Relaxed crystal structures

InHf4N3 (P63/mmc), relaxed in r2SCAN:
{"group": "P6_3/mmc", "cell": {"a": 3.207, "c": 25.392}, "sites": [["In", "2c", "1/3", "2/3", 0.25], ["Hf", "4e", 0, 0, 0.153], ["Hf", "4f", "1/3", "2/3", 0.0534], ["N", "2a", 0, 0, 0], ["N", "4f", "1/3", "2/3", 0.6019]]}

InHf4N3 (P63/mmc), relaxed in LDA:
{"group": "P6_3/mmc", "cell": {"a": 3.167, "c": 24.922}, "sites": [["In", "2c", "1/3", "2/3", 0.25], ["Hf", "4e", 0, 0, 0.1532], ["Hf", "4f", "1/3", "2/3", 0.0533], ["N", "2a", 0, 0, 0], ["N", "4f", "1/3", "2/3", 0.6034]]}

CaHf4N5 (R-3m), relaxed in r2SCAN:
{"group": "R-3m", "cell": {"a": 3.229, "c": 40.2}, "sites": [["Ca", "3a", 0, 0, 0], ["Hf", "6c", 0, 0, 0.1987], ["Hf", "6c", 0, 0, 0.4023], ["N", "3b", 0, 0, 0.5], ["N", "6c", 0, 0, 0.1019], ["N", "6c", 0, 0, 0.2934]]}

CaHf4N5 (I4/m), relaxed in r2SCAN:
{"group": "I4/m", "cell": {"a": 7.226, "c": 4.572}, "sites": [["Ca", "2a", 0, 0, 0], ["Hf", "8h", 0.2008, 0.3967, 0], ["N", "2b", 0, 0, 0.5], ["N", "8h", 0.3109, 0.101, 0]]}

Hf3Zr2N4 (C2/m), relaxed in r2SCAN:
{"group": "C2/m", "cell": {"a": 10.627, "b": 3.203, "c": 7.936, "beta": 119.16}, "sites": [["Hf", "2a", 0, 0, 0], ["Hf", "4i", 0.2019, 0, 0.8013], ["Zr", "4i", 0.3944, 0, 0.6005], ["N", "4i", 0.1983, 0, 0.289], ["N", "4i", 0.3959, 0, 0.0904]]}

ScHf3N4 (Cmmm), relaxed in r2SCAN:
{"group": "Cmmm", "cell": {"a": 9.027, "b": 6.386, "c": 3.194}, "sites": [["Sc", "2a", 0, 0, 0], ["Hf", "2b", 0.5, 0, 0], ["Hf", "4f", 0.25, 0.25, 0.5], ["N", "4g", 0.2503, 0, 0], ["N", "4j", 0, 0.2519, 0.5]]}

YHf2N3 (C2/m), relaxed in r2SCAN:
{"group": "C2/m", "cell": {"a": 5.663, "b": 9.805, "c": 5.691, "beta": 109.41}, "sites": [["Y", "4g", 0, 0.1667, 0], ["Hf", "2b", 0, 0.5, 0], ["Hf", "2c", 0, 0, 0.5], ["Hf", "4h", 0, 0.6668, 0.5], ["N", "4i", 0.2665, 0, 0.2677], ["N", "8j", 0.2497, 0.3386, 0.265]]}
